Relaxed structures from a DFT study of an O vacancy near the interface of amorphous HfO2 on amorphous SiO2

They can include metastable forms and reference structures, such as a clean host or a free molecule. Learned potentials proposed many of the starting structures, and made any amorphous part.

A reaction's end (HHf40O149Si35, charge +1), relaxed in r2SCAN:
225
Lattice="11 0 0 0 11 0 0 0 24.3671" pbc="T T T"
O 7.024 3.78 0.075
Hf 8.051 7.4 0.142
Si 7.932 2.428 0.186
Hf 3.327 10.808 0.214
H 0.655 8.823 0.259
O 1.182 3.255 0.573
O 6.915 1.325 0.887
Hf 4.349 7.642 0.911
O 9.249 2.854 1.084
O 1.623 0.163 1.2
Hf 10.592 4.616 1.151
O 6.268 8.021 1.237
O 9.072 8.84 1.338
Hf 10.686 10.56 1.42
Hf 7.207 10.108 1.457
O 8.754 5.961 1.562
O 3.943 0.895 1.88
O 3.427 9.261 1.926
O 8.876 0.253 1.96
Hf 2.136 2.03 2.071
O 0.703 5.824 2.267
O 4.144 3.398 2.531
O 3.497 6.704 2.479
O 0.069 1.291 2.698
Hf 5.622 1.98 2.684
O 0.285 8.997 2.681
O 5.829 10.792 2.915
O 7.346 3.041 2.99
Hf 9.189 1.944 3.131
O 9.812 4.132 3.223
Hf 7.912 5.01 3.252
Hf 1.724 7.605 3.264
Hf 9.364 8.229 3.329
O 7.581 9.13 3.263
O 1.425 3.347 3.431
Hf 3.73 10.459 3.525
Hf 4.062 5.089 3.693
O 6.01 5.534 3.669
O 2.449 0.946 3.899
Hf 0.414 4.968 4.328
O 8.176 0.616 4.367
O 8.401 6.682 4.353
O 10.974 7.115 4.369
O 2.745 8.776 4.516
O 5.296 1.674 4.607
O 2.234 5.944 4.575
Hf 6.705 10.073 4.831
Hf 1.17 1.973 5.087
O 10.055 2.314 5.134
O 9.363 9.106 5.202
O 4.721 10.159 5.218
O 3.917 3.886 5.33
O 7.692 4.436 5.451
O 6.191 8.155 5.455
O 4.499 6.296 5.599
O 0.324 0.149 5.705
O 1.317 3.892 5.833
Hf 6.564 6.212 5.782
O 10.215 5.306 6.004
Hf 9.236 0.315 6.061
Hf 9.86 7.315 6.173
Hf 4.158 8.37 6.159
Hf 4.496 2.212 6.365
O 2.475 1.646 6.637
Hf 9.141 3.607 6.59
Hf 2.795 5.155 6.609
O 7.332 10.624 6.676
O 8.423 1.816 7.128
O 8.109 6.829 7.075
O 0.49 8.018 7.115
Hf 0.85 10.055 7.263
O 2.806 9.723 7.359
O 4.924 0.556 7.533
O 3.176 7.025 7.465
O 5.976 2.884 7.589
O 9.812 10.286 7.751
O 3.468 3.682 7.941
O 5.118 8.74 7.901
O 0.026 3.051 7.974
O 1.291 5.495 8.041
O 5.892 5.776 8.022
Hf 6.809 0.962 8.219
Hf 1.852 2.246 8.537
O 8.828 4.256 8.468
O 0.891 0.476 8.69
Hf 1.694 7.403 8.807
Hf 7.837 6.052 8.959
Hf 4.062 10.334 8.957
Hf 5.15 4 9.248
Hf 10.847 4.625 9.235
O 9.832 6.487 9.272
Hf 4.928 7.362 9.348
O 3.353 1.263 9.496
O 8.459 1.129 9.635
O 0.451 8.943 9.563
O 6.133 10.444 9.588
O 3.213 8.478 9.668
Hf 10.1 10.809 9.73
O 6.961 7.598 9.814
O 3.846 5.765 9.915
O 5.99 2.2 10.046
O 6.903 4.637 10.182
O 1.405 3.522 10.265
O 1.111 6.27 10.51
Hf 7.988 2.909 10.585
O 9.085 9.272 10.656
O 9.856 3.7 10.884
Hf 10.435 7.682 10.903
O 4.012 3.627 11.004
Hf 7.078 9.352 11.009
O 10.846 0.902 11.142
O 5.145 8.32 11.288
O 3.916 10.572 11.25
Hf 4.203 1.658 11.398
Hf 2.617 5.058 11.455
Hf 0.28 2.615 11.904
O 8.995 6.648 11.899
Si 4.196 9.293 12.2
O 7.361 10.899 12.162
O 2.378 1.884 12.332
O 7.861 2.442 12.447
O 0.372 7.922 12.583
O 5.438 1.563 12.906
O 1.053 4.351 12.968
O 3.505 5.913 12.989
O 7.28 8.214 12.988
O 2.94 8.687 13.009
Si 7.005 1.191 13.054
Si 8.412 7.056 13.329
O 5.232 9.739 13.4
Si 1.862 1.432 13.841
O 0.332 1.912 13.779
O 2.001 10.861 13.992
Si 0.076 7.625 14.134
O 7.718 5.859 14.154
Si 6.175 8.671 14.156
O 9.664 4.173 14.256
O 9.47 7.797 14.315
Si 0.261 4.578 14.422
Si 4.331 6.045 14.367
O 5.371 7.309 14.414
Si 2.324 9.351 14.372
O 7.428 0.92 14.587
O 5.071 4.614 14.595
O 0.458 6.158 14.649
O 2.806 2.189 14.888
O 0.988 8.667 14.951
Si 8.413 4.762 15.136
O 7.045 9.384 15.316
O 3.42 9.308 15.557
O 7.228 3.814 15.743
O 3.464 6.297 15.732
O 0.71 3.894 15.815
Si 7.65 10.858 15.762
Si 5.609 3.918 15.965
O 4.95 2.464 16.279
O 9.198 10.918 16.26
Si 3.397 2.019 16.382
O 9.135 5.461 16.402
O 3.088 0.527 16.89
O 0.297 1.45 16.865
Si 3.349 9.956 17.034
O 6.814 0.292 17.067
Si 0.892 2.964 17.12
O 5.068 4.841 17.208
Si 4.188 6.218 17.189
O 2.496 2.938 17.373
O 5.295 7.372 17.445
Si 9.99 0.68 17.459
O 4.743 9.845 17.762
Si 8.924 5.745 17.968
O 2.328 9.102 17.951
O 9.129 1.838 18.235
O 7.604 6.579 18.2
Si 6.147 10.396 18.211
O 3.069 6.504 18.33
O 0.152 3.493 18.472
O 10.181 6.593 18.508
Si 6.426 7.549 18.588
O 7.002 9.065 18.568
O 10.333 10.599 18.623
O 8.71 4.373 18.785
Si 2.569 7.902 19.022
Si 9.678 3.127 19.064
O 5.931 0.301 19.512
O 1.196 7.634 19.772
Si 10.652 7.26 19.889
O 5.888 7.144 20.07
Si 9.833 10.226 20.118
O 3.62 8.406 20.17
O 9.846 8.619 20.267
O 8.354 10.772 20.46
Si 6.96 0.54 20.709
O 9.65 2.873 20.681
O 7.161 2.124 20.832
O 10.456 6.18 21.096
Si 4.684 7.571 21.062
O 10.827 10.948 21.184
Si 8.335 2.882 21.634
O 3.883 6.3 21.666
O 7.808 4.364 21.993
O 6.254 10.989 22.052
O 5.324 8.501 22.257
Si 0.383 0.39 22.617
O 0.959 1.918 22.591
O 1.044 7.479 22.644
O 5.196 4.287 22.655
Si 10.654 6.564 22.653
O 2.582 4.149 22.802
Si 3.86 5.188 22.857
O 1.694 10.326 22.874
Si 6.103 9.716 22.998
O 8.509 2.087 23.058
Si 6.686 4.692 23.125
O 9.474 7.491 23.183
Si 1.548 8.754 23.444
Si 1.956 2.831 23.509
O 6.8 6.229 23.525
O 10.751 5.319 23.691
O 7.489 9.341 23.745
O 10.436 0.067 23.866
O 3.079 8.679 23.933
O 3.082 1.801 24.072
O 3.929 5.999 24.249
O 5.261 10.193 24.333

A reaction's end (HHf40O149Si35, charge +1), relaxed in r2SCAN:
225
Lattice="11 0 0 0 11 0 0 0 24.3671" pbc="T T T"
O 7.001 3.709 0.096
Si 7.962 2.397 0.194
Hf 7.991 7.345 0.176
Hf 3.223 10.776 0.227
O 1.143 3.296 0.573
O 6.982 1.27 0.923
Hf 4.306 7.654 0.882
O 9.271 2.827 1.098
Hf 10.69 10.35 1.072
O 1.502 0.228 1.246
Hf 10.581 4.644 1.169
O 6.231 8.045 1.228
O 9.203 8.707 1.341
Hf 7.229 10.121 1.469
O 8.688 5.916 1.591
O 9.028 0.168 1.888
O 3.931 0.862 1.882
O 3.323 9.223 2.007
Hf 2.169 2.089 2.067
O 0.662 5.937 2.253
O 4.194 3.372 2.484
O 3.518 6.678 2.483
Hf 5.644 1.955 2.678
O 5.842 10.773 2.912
O 0.197 1.553 2.958
O 7.375 2.991 3.014
O 0.293 9.27 2.952
Hf 9.253 1.893 3.095
O 9.843 4.138 3.24
O 7.575 9.094 3.223
Hf 7.891 4.952 3.296
Hf 1.831 7.601 3.271
Hf 9.316 8.178 3.349
O 1.625 3.539 3.402
Hf 3.751 10.486 3.54
Hf 4.024 5.021 3.682
O 5.983 5.465 3.695
H 0.45 9.9 3.683
O 2.502 0.984 3.917
O 8.212 0.555 4.31
Hf 0.405 5.043 4.312
O 8.38 6.664 4.361
O 10.98 7.168 4.369
O 5.273 1.662 4.592
O 2.239 6.009 4.578
O 2.711 8.812 4.573
Hf 6.731 10.024 4.838
Hf 1.119 2.022 4.984
O 10.008 2.307 5.192
O 9.289 9.089 5.204
O 4.751 10.139 5.221
O 3.885 3.879 5.338
O 7.695 4.43 5.473
O 6.197 8.126 5.459
O 0.303 0.113 5.571
O 4.482 6.288 5.619
O 1.274 3.92 5.804
Hf 6.538 6.177 5.811
O 10.202 5.342 5.997
Hf 9.209 0.359 6.056
Hf 9.844 7.335 6.198
Hf 4.16 8.362 6.176
Hf 4.442 2.181 6.346
O 2.409 1.644 6.607
Hf 9.162 3.621 6.615
Hf 2.77 5.162 6.619
O 7.321 10.647 6.662
O 8.375 1.847 7.133
O 8.095 6.825 7.09
O 0.48 8.066 7.111
Hf 0.868 10.102 7.176
O 2.805 9.719 7.363
O 4.896 0.546 7.527
O 3.163 7.028 7.478
O 5.913 2.883 7.57
O 9.835 10.305 7.705
O 3.424 3.686 7.939
O 5.113 8.736 7.91
O 0.009 3.082 7.98
O 1.259 5.525 8.032
O 5.883 5.771 8.021
Hf 6.774 0.985 8.222
Hf 1.829 2.253 8.517
O 8.819 4.259 8.5
O 0.879 0.478 8.638
Hf 1.667 7.436 8.801
Hf 7.824 6.056 8.975
Hf 4.044 10.336 8.967
Hf 5.132 3.999 9.24
Hf 10.843 4.647 9.259
O 9.82 6.505 9.276
Hf 4.91 7.363 9.363
O 3.329 1.266 9.49
O 8.448 1.122 9.62
O 0.433 8.958 9.59
O 6.11 10.453 9.59
O 3.197 8.481 9.674
Hf 10.105 10.796 9.7
O 6.942 7.6 9.824
O 3.841 5.76 9.918
O 5.982 2.201 10.022
O 6.88 4.634 10.181
O 1.397 3.535 10.267
O 1.101 6.281 10.508
Hf 7.989 2.912 10.565
O 9.067 9.278 10.643
O 9.85 3.707 10.896
Hf 10.424 7.694 10.916
O 4 3.626 11.002
Hf 7.065 9.363 11.008
O 10.857 0.914 11.09
O 5.129 8.326 11.293
O 3.891 10.573 11.255
Hf 4.18 1.659 11.394
Hf 2.61 5.061 11.46
Hf 0.275 2.611 11.901
O 8.985 6.651 11.905
Si 4.181 9.298 12.208
O 7.352 10.905 12.164
O 2.367 1.882 12.337
O 7.853 2.447 12.428
O 0.363 7.938 12.593
O 5.426 1.574 12.888
Si 6.992 1.204 13.043
O 1.048 4.349 12.969
O 3.5 5.909 13.001
O 7.274 8.222 12.987
O 2.935 8.683 13.026
Si 8.404 7.062 13.335
O 5.223 9.751 13.4
Si 1.852 1.427 13.847
O 0.32 1.901 13.773
O 1.996 10.857 13.998
Si 0.069 7.633 14.143
O 7.713 5.866 14.164
Si 6.17 8.683 14.154
O 9.662 4.181 14.266
O 9.463 7.803 14.322
Si 0.26 4.584 14.425
Si 4.334 6.05 14.377
O 5.368 7.32 14.411
Si 2.32 9.35 14.389
O 7.399 0.944 14.581
O 5.08 4.622 14.602
O 0.458 6.164 14.646
O 2.799 2.18 14.893
O 0.982 8.669 14.967
Si 8.415 4.775 15.148
O 7.042 9.402 15.307
O 3.417 9.309 15.573
Si 7.647 10.879 15.748
O 7.236 3.817 15.751
O 0.716 3.901 15.816
O 3.483 6.305 15.751
Si 5.617 3.919 15.97
O 9.203 10.951 16.212
O 4.956 2.463 16.269
Si 3.405 2.017 16.383
O 9.134 5.483 16.41
O 0.31 1.455 16.848
O 3.106 0.528 16.906
O 6.833 0.3 17.071
Si 0.904 2.966 17.119
Si 3.366 9.957 17.053
O 5.08 4.834 17.218
Si 4.216 6.22 17.206
Si 10 0.678 17.429
O 2.507 2.942 17.37
O 5.339 7.36 17.463
O 4.772 9.841 17.759
Si 8.953 5.742 17.986
O 2.353 9.106 17.981
O 9.154 1.82 18.246
Si 6.178 10.389 18.211
O 7.643 6.576 18.261
O 3.106 6.513 18.351
O 0.17 3.482 18.478
O 10.226 6.566 18.526
Si 6.459 7.55 18.614
O 7.041 9.063 18.56
O 10.329 10.555 18.552
O 8.726 4.355 18.774
Si 9.695 3.115 19.069
Si 2.6 7.906 19.051
O 5.983 0.272 19.527
O 1.236 7.609 19.804
Si 10.689 7.247 19.906
O 5.919 7.173 20.103
Si 9.896 10.22 20.077
O 3.653 8.416 20.192
O 9.888 8.617 20.255
O 8.437 10.786 20.485
Si 7.016 0.512 20.721
O 9.657 2.881 20.691
O 7.18 2.102 20.845
O 10.471 6.186 21.122
Si 4.702 7.574 21.091
O 10.976 10.956 21.052
Si 8.342 2.877 21.643
O 3.91 6.288 21.672
O 7.784 4.345 22.02
O 6.305 10.954 22.059
O 5.332 8.473 22.32
Si 0.476 0.407 22.505
O 0.985 1.959 22.543
O 5.165 4.243 22.684
Si 10.58 6.602 22.681
O 2.562 4.168 22.813
O 0.935 7.533 22.78
Si 3.853 5.185 22.866
O 1.747 10.384 22.925
Si 6.083 9.721 23.039
O 8.526 2.08 23.066
O 9.308 7.46 23.121
Si 6.657 4.636 23.156
Si 1.93 2.857 23.52
O 6.744 6.164 23.592
O 10.39 0.105 23.66
O 10.651 5.348 23.723
Si 1.339 8.785 23.724
O 7.468 9.37 23.826
O 2.979 8.661 24
O 3.02 1.829 24.161
O 3.92 5.991 24.262
O 5.178 10.211 24.322

A reaction's end (HHf40O149Si35, charge +1), relaxed in r2SCAN:
225
Lattice="11 0 0 0 11 0 0 0 24.3671" pbc="T T T"
O 7.052 3.822 0.118
Si 7.945 2.459 0.207
Hf 7.903 7.456 0.183
Hf 3.27 10.767 0.243
O 1.243 3.277 0.574
O 6.907 1.364 0.883
Hf 4.261 7.609 0.914
O 9.269 2.867 1.103
Hf 10.738 4.516 1.231
O 6.138 8.115 1.207
O 1.587 0.214 1.256
O 9.035 8.926 1.254
Hf 7.178 10.18 1.424
Hf 10.649 10.603 1.478
O 3.949 0.886 1.898
O 8.616 6.334 1.854
O 3.392 9.272 1.917
O 8.839 0.307 1.975
Hf 2.197 2.054 2.094
O 0.722 5.835 2.313
O 4.083 3.386 2.539
O 3.439 6.7 2.506
O 0.235 8.939 2.568
Hf 5.605 1.991 2.703
O 0.034 1.301 2.795
O 5.836 10.811 2.928
O 7.321 3.066 3.001
Hf 9.147 1.972 3.168
O 9.777 4.19 3.21
Hf 9.27 8.094 3.173
O 7.549 9.093 3.19
Hf 7.86 5.045 3.346
Hf 1.669 7.615 3.271
O 1.375 3.386 3.399
Hf 3.73 10.466 3.534
Hf 4.007 5.091 3.722
O 5.947 5.519 3.685
O 2.458 0.973 3.913
O 10.9 7.134 4.344
O 8.134 0.627 4.372
Hf 0.374 4.994 4.37
O 8.318 6.691 4.483
O 2.71 8.803 4.512
O 5.245 1.699 4.609
O 2.182 5.971 4.627
Hf 6.738 10.006 4.814
Hf 1.12 1.972 5.058
O 10.015 2.342 5.143
O 9.239 9.11 5.154
O 4.743 10.138 5.203
O 3.858 3.88 5.339
O 7.656 4.425 5.487
O 6.16 8.125 5.472
O 4.46 6.284 5.617
O 0.283 0.146 5.679
O 1.275 3.88 5.834
Hf 6.532 6.197 5.861
O 10.169 5.33 6.024
Hf 9.198 0.301 6.055
Hf 9.77 7.375 6.137
Hf 4.131 8.368 6.157
Hf 4.449 2.204 6.373
O 2.423 1.636 6.631
Hf 9.133 3.611 6.624
Hf 2.756 5.156 6.627
O 7.303 10.612 6.675
O 8.397 1.811 7.128
O 8.082 6.841 7.134
O 0.443 8.032 7.093
Hf 0.829 10.059 7.236
O 2.782 9.713 7.361
O 4.892 0.546 7.53
O 3.149 7.026 7.472
O 5.939 2.875 7.59
O 9.791 10.27 7.74
O 3.434 3.67 7.947
O 5.095 8.729 7.9
O 10.999 3.059 7.987
O 1.257 5.503 8.049
O 5.877 5.765 8.028
Hf 6.784 0.95 8.209
Hf 1.825 2.235 8.537
O 8.803 4.238 8.508
O 0.859 0.469 8.675
Hf 1.659 7.418 8.793
Hf 7.83 6.047 8.998
Hf 4.041 10.326 8.959
Hf 5.132 3.991 9.25
Hf 10.834 4.626 9.26
O 9.81 6.471 9.334
Hf 4.909 7.357 9.353
O 3.325 1.252 9.501
O 8.441 1.116 9.626
O 0.43 8.944 9.568
O 6.118 10.433 9.584
O 3.194 8.47 9.674
Hf 10.084 10.796 9.722
O 6.944 7.593 9.828
O 3.846 5.748 9.91
O 5.974 2.188 10.046
O 6.876 4.626 10.198
O 1.394 3.523 10.268
O 1.114 6.282 10.518
Hf 7.982 2.903 10.572
O 9.074 9.257 10.659
O 9.848 3.692 10.902
Hf 10.443 7.684 10.934
O 4 3.614 11.005
Hf 7.071 9.352 11.011
O 10.835 0.9 11.128
O 3.921 10.566 11.247
O 5.144 8.305 11.287
Hf 4.21 1.649 11.397
Hf 2.616 5.054 11.452
Hf 0.277 2.604 11.906
O 9.039 6.637 11.967
Si 4.207 9.287 12.193
O 7.375 10.902 12.154
O 2.378 1.873 12.327
O 7.86 2.446 12.438
O 0.392 7.964 12.603
O 5.446 1.551 12.911
O 1.072 4.347 12.966
O 3.545 5.898 12.971
O 7.316 8.218 12.998
O 2.954 8.681 12.999
Si 7.017 1.19 13.051
Si 8.454 7.079 13.385
O 5.26 9.736 13.377
Si 1.868 1.43 13.839
O 0.337 1.91 13.783
O 1.999 10.858 13.99
Si 0.112 7.644 14.153
Si 6.2 8.677 14.151
O 9.691 4.184 14.269
O 7.772 5.907 14.256
Si 4.383 6.031 14.339
Si 0.289 4.583 14.422
O 5.402 7.31 14.401
O 9.512 7.843 14.357
Si 2.357 9.355 14.361
O 7.472 0.916 14.579
O 5.141 4.608 14.572
O 0.482 6.164 14.64
O 2.816 2.192 14.88
O 1.049 8.655 14.982
Si 8.474 4.774 15.191
O 7.067 9.391 15.315
O 3.5 9.338 15.501
O 3.513 6.275 15.7
O 7.284 3.812 15.766
O 0.744 3.895 15.812
Si 7.705 10.857 15.754
Si 5.661 3.905 15.946
O 4.974 2.462 16.255
O 9.253 10.906 16.265
Si 3.416 2.028 16.371
O 9.24 5.417 16.47
O 3.11 0.534 16.876
O 0.324 1.454 16.884
Si 3.418 9.969 16.982
O 6.895 0.295 17.073
Si 0.91 2.974 17.126
O 5.123 4.827 17.188
Si 4.223 6.183 17.161
O 2.517 2.941 17.373
Si 10.033 0.66 17.481
O 5.29 7.36 17.491
O 4.811 9.874 17.705
O 2.405 9.071 17.859
Si 8.949 5.706 18.028
O 7.645 6.592 18.119
Si 6.205 10.401 18.202
O 9.166 1.797 18.285
O 3.052 6.422 18.256
O 0.144 3.509 18.465
Si 6.466 7.529 18.591
O 7.022 9.052 18.592
O 10.39 10.577 18.645
O 10.173 6.477 18.729
O 8.657 4.32 18.797
Si 2.635 7.86 18.907
Si 9.683 3.116 19.084
O 5.993 0.323 19.489
O 1.256 7.673 19.666
Si 10.753 7.265 19.997
O 3.76 8.322 19.997
O 6.004 7.076 20.092
Si 9.888 10.225 20.148
O 9.921 8.619 20.332
O 8.412 10.79 20.466
Si 7.017 0.573 20.688
O 9.678 2.93 20.714
O 7.214 2.159 20.812
Si 4.759 7.546 21.013
O 10.887 10.928 21.227
O 10.817 6.332 21.33
H 2.22 8.444 21.486
Si 8.348 2.935 21.653
O 3.921 6.312 21.663
O 6.29 0.041 22.019
O 7.789 4.408 22.03
O 5.31 8.566 22.177
O 0.93 1.942 22.631
Si 0.399 0.4 22.671
O 2.58 4.131 22.749
O 5.184 4.259 22.68
Si 3.854 5.175 22.842
Si 1.891 8.746 22.843
Si 10.575 6.705 22.884
Si 6.061 9.781 22.962
O 1.762 10.429 22.959
O 8.518 2.131 23.074
O 9.135 7.331 23.062
Si 6.66 4.707 23.168
O 0.661 7.859 23.369
Si 1.991 2.821 23.498
O 6.637 6.228 23.633
O 7.425 9.379 23.739
O 10.451 0.032 23.903
O 10.687 5.425 23.887
O 3.105 8.687 23.913
O 3.09 1.801 24.1
O 3.821 5.972 24.239
O 5.22 10.32 24.261

A reaction's end (HHf40O149Si35, charge +1), relaxed in r2SCAN:
225
Lattice="11 0 0 0 11 0 0 0 24.3671" pbc="T T T"
Si 7.864 2.526 0.135
Hf 8.127 7.528 0.108
Hf 3.259 10.723 0.202
O 1.221 3.353 0.593
O 6.833 1.449 0.846
Hf 4.371 7.641 0.992
O 9.157 2.941 1.077
Hf 10.653 4.51 1.224
O 6.277 8.098 1.169
O 1.626 0.129 1.264
O 9.056 9.011 1.285
Hf 7.173 10.179 1.429
Hf 10.646 10.619 1.406
O 8.665 6.361 1.833
O 8.815 0.368 1.874
O 3.945 0.886 1.882
O 3.465 9.287 1.912
Hf 2.176 2.038 2.051
O 0.689 5.848 2.27
O 4.078 3.404 2.532
O 3.451 6.718 2.52
O 0.243 8.961 2.549
O 0.013 1.348 2.645
Hf 5.585 2.009 2.672
O 5.842 10.826 2.916
O 7.296 3.098 2.994
Hf 9.124 1.99 3.112
O 9.761 4.189 3.202
Hf 1.662 7.621 3.246
Hf 9.291 8.127 3.184
O 7.558 9.118 3.197
Hf 7.856 5.079 3.326
O 1.373 3.379 3.401
Hf 3.72 10.493 3.522
Hf 4.008 5.097 3.714
O 5.947 5.555 3.67
O 2.425 0.981 3.887
O 8.15 0.628 4.33
Hf 0.38 4.997 4.341
O 10.907 7.142 4.332
O 8.321 6.711 4.472
O 2.697 8.814 4.491
O 5.23 1.693 4.594
O 2.182 5.972 4.606
Hf 6.72 10.032 4.802
Hf 1.134 2.001 5.059
O 10.022 2.343 5.106
O 9.273 9.118 5.146
O 4.728 10.15 5.192
O 3.866 3.89 5.339
O 7.648 4.445 5.469
O 6.154 8.145 5.454
O 4.459 6.295 5.616
O 0.291 0.163 5.652
O 1.276 3.901 5.831
Hf 6.53 6.219 5.849
Hf 9.208 0.318 6.022
O 10.17 5.334 5.995
Hf 9.775 7.373 6.13
Hf 4.12 8.378 6.142
Hf 4.459 2.211 6.361
O 2.435 1.648 6.622
Hf 9.127 3.619 6.59
Hf 2.756 5.163 6.622
O 7.309 10.629 6.651
O 8.403 1.819 7.106
O 8.079 6.853 7.127
O 0.442 8.039 7.089
Hf 0.832 10.067 7.203
O 2.785 9.724 7.343
O 4.898 0.551 7.522
O 3.135 7.036 7.462
O 5.947 2.876 7.589
O 9.798 10.288 7.715
O 3.436 3.679 7.946
O 5.09 8.729 7.887
O 0.006 3.052 7.974
O 1.251 5.506 8.045
O 5.873 5.767 8.028
Hf 6.792 0.954 8.197
Hf 1.828 2.236 8.53
O 8.813 4.255 8.467
O 0.872 0.461 8.656
Hf 1.648 7.421 8.789
Hf 4.04 10.33 8.947
Hf 7.826 6.042 8.989
Hf 5.132 3.991 9.248
Hf 10.825 4.619 9.244
O 9.806 6.47 9.326
Hf 4.902 7.362 9.345
O 3.327 1.252 9.495
O 8.435 1.11 9.621
O 0.416 8.944 9.57
O 6.116 10.433 9.574
O 3.186 8.478 9.66
Hf 10.091 10.785 9.702
O 6.934 7.587 9.827
O 3.843 5.752 9.912
O 5.967 2.183 10.05
O 6.889 4.61 10.189
O 1.388 3.522 10.263
O 1.108 6.284 10.513
Hf 7.969 2.877 10.597
O 9.064 9.26 10.651
O 9.835 3.676 10.888
Hf 10.428 7.68 10.928
O 3.994 3.614 11
Hf 7.062 9.35 11.001
O 10.832 0.896 11.107
O 5.13 8.311 11.285
O 3.912 10.567 11.252
Hf 4.206 1.647 11.392
Hf 2.604 5.053 11.442
Hf 0.274 2.597 11.895
O 9.015 6.632 11.951
Si 4.191 9.286 12.198
O 7.346 10.882 12.176
O 2.37 1.871 12.319
O 7.85 2.416 12.464
O 0.373 7.95 12.6
O 5.426 1.548 12.919
O 1.036 4.346 12.959
O 3.516 5.884 12.98
O 7.28 8.2 12.99
O 2.938 8.67 13.004
Si 6.991 1.169 13.077
Si 8.425 7.067 13.368
O 5.229 9.724 13.4
Si 1.863 1.418 13.83
O 0.332 1.896 13.772
O 2.004 10.848 13.989
Si 0.082 7.638 14.148
O 7.74 5.891 14.233
Si 6.174 8.654 14.152
O 9.666 4.18 14.305
O 9.481 7.831 14.342
Si 0.267 4.58 14.42
Si 4.346 6.018 14.352
O 5.37 7.293 14.415
Si 2.336 9.34 14.366
O 7.412 0.888 14.616
O 5.105 4.597 14.592
O 0.455 6.162 14.645
O 2.821 2.169 14.871
O 1.012 8.658 14.974
Si 8.44 4.787 15.202
O 7.053 9.351 15.32
O 3.455 9.298 15.533
O 3.464 6.262 15.71
O 7.254 3.829 15.794
O 0.75 3.889 15.798
Si 7.682 10.814 15.773
Si 5.629 3.896 15.964
O 9.243 10.888 16.245
O 4.982 2.43 16.255
Si 3.424 1.996 16.359
O 9.175 5.478 16.474
O 0.335 1.435 16.843
O 3.103 0.509 16.876
Si 3.371 9.94 17.01
O 6.896 0.193 17.126
Si 0.929 2.95 17.096
O 5.048 4.797 17.206
Si 4.16 6.162 17.175
Si 10.037 0.652 17.446
O 2.533 2.922 17.352
O 5.247 7.322 17.499
O 4.758 9.836 17.751
O 2.322 9.069 17.889
Si 8.923 5.722 18.046
O 9.177 1.81 18.223
O 7.549 6.482 18.241
O 3.008 6.439 18.287
Si 6.167 10.327 18.254
O 0.192 3.483 18.448
Si 6.377 7.447 18.646
O 10.392 10.587 18.628
O 10.114 6.599 18.678
O 6.94 8.964 18.692
O 8.738 4.323 18.814
Si 2.557 7.865 18.947
Si 9.732 3.092 19.056
O 5.984 0.263 19.536
O 1.234 7.585 19.783
Si 10.678 7.28 20.019
O 3.681 8.395 20.016
O 5.826 6.978 20.129
Si 9.937 10.279 20.157
O 9.942 8.678 20.372
O 8.447 10.819 20.48
Si 7.042 0.586 20.689
O 7.244 2.173 20.741
O 9.744 2.842 20.674
Si 4.693 7.672 21.034
O 10.974 0.029 21.169
O 10.555 6.253 21.273
Si 8.404 2.908 21.593
O 7.896 4.414 21.865
O 3.677 6.644 21.921
O 6.34 0.134 22.068
O 5.359 8.676 22.114
H 2.026 9.842 22.275
O 5.279 4.596 22.371
Si 0.548 0.528 22.585
O 0.94 2.12 22.606
Si 2.208 7.978 22.656
O 2.072 10.798 22.741
O 2.704 4.193 22.841
Si 3.924 5.273 22.92
Si 10.716 6.426 22.878
O 8.503 2.139 23.038
Si 6.782 4.832 22.961
Si 6.119 9.839 22.964
O 1.29 6.753 23.239
O 6.997 6.354 23.369
O 9.765 7.6 23.391
Si 2.004 2.907 23.546
O 7.498 9.406 23.689
O 10.65 0.04 23.822
O 10.337 5.119 23.767
O 3.107 8.546 23.957
O 3.041 1.862 24.216
O 6.974 3.884 24.284
O 5.251 10.285 24.278
O 4.144 5.926 24.358
